Relaxed point defects in PtCu5Al2 (P-4m2)

Each is one defect in a periodic cell, named by the atoms that it adds and removes. Nearby atoms may have rearranged, and its site needn't be the most stable one. Unless it was free, the lattice is the bulk crystal's, which may come from another functional.

One Al vacancy (Al15Cu40Pt8), relaxed in r2SCAN:
63
Lattice="0 7.4872 -7.1765 7.4872 0 -7.1765 0 -7.4872 -7.1765" pbc="T T T"
Al 5.628 0.009 -19.728
Cu 3.753 0 -17.944
Cu 5.648 1.872 -17.915
Cu 5.637 -0.002 -16.228
Al 3.763 1.872 -16.151
Al 3.744 -1.872 -16.145
Cu 5.7 1.872 -14.455
Cu 1.88 1.872 -14.359
Cu 1.877 -1.863 -14.348
Cu 5.61 -1.88 -14.348
Pt 3.761 0.009 -14.345
Pt 3.761 3.734 -14.345
Al 5.628 -3.753 -12.552
Al 1.859 0.009 -12.552
Al 5.63 0.021 -12.566
Al 1.859 3.734 -12.552
Al 5.63 3.723 -12.566
Cu 3.737 -5.615 -12.47
Cu 0 -1.871 -12.476
Cu 3.744 -1.872 -12.474
Cu 0 1.872 -12.457
Cu 3.751 1.872 -12.47
Cu 3.744 5.615 -12.474
Cu 1.875 -5.615 -10.761
Cu 0 -3.74 -10.759
Cu 3.753 -3.744 -10.767
Cu 1.869 -1.872 -10.771
Cu 5.618 -1.872 -10.771
Cu 3.734 0 -10.767
Cu 5.612 1.872 -10.761
Cu 3.734 3.743 -10.767
Cu 5.618 5.615 -10.771
Cu 0 0.033 -10.735
Cu 1.839 1.872 -10.739
Cu 0 3.71 -10.735
Cu 1.88 -3.743 -9.058
Cu 5.637 -3.741 -9.052
Cu 1.85 -0.002 -9.052
Cu 5.607 -0.001 -9.058
Cu 1.85 3.746 -9.052
Cu 5.607 3.744 -9.058
Al 0 -1.857 -8.974
Al 3.744 -1.872 -8.968
Al 3.724 1.872 -8.975
Al 0 5.601 -8.974
Cu 1.787 1.872 -7.278
Pt 0 -3.745 -7.183
Cu 1.877 -1.88 -7.172
Cu 5.61 -1.863 -7.172
Pt 0 -0.007 -7.18
Pt 3.726 0.009 -7.169
Cu 5.607 1.872 -7.182
Pt 3.726 3.734 -7.169
Pt 0 3.75 -7.18
Al 1.857 0.021 -5.39
Al 1.857 3.723 -5.39
Cu 0 -1.873 -5.299
Cu 0 1.872 -5.313
Cu 1.869 -1.872 -3.594
Cu 0 -0.003 -3.583
Cu 1.88 -0.001 -1.882
Al 0 1.872 -1.8
Pt 0 0.001 -0.007
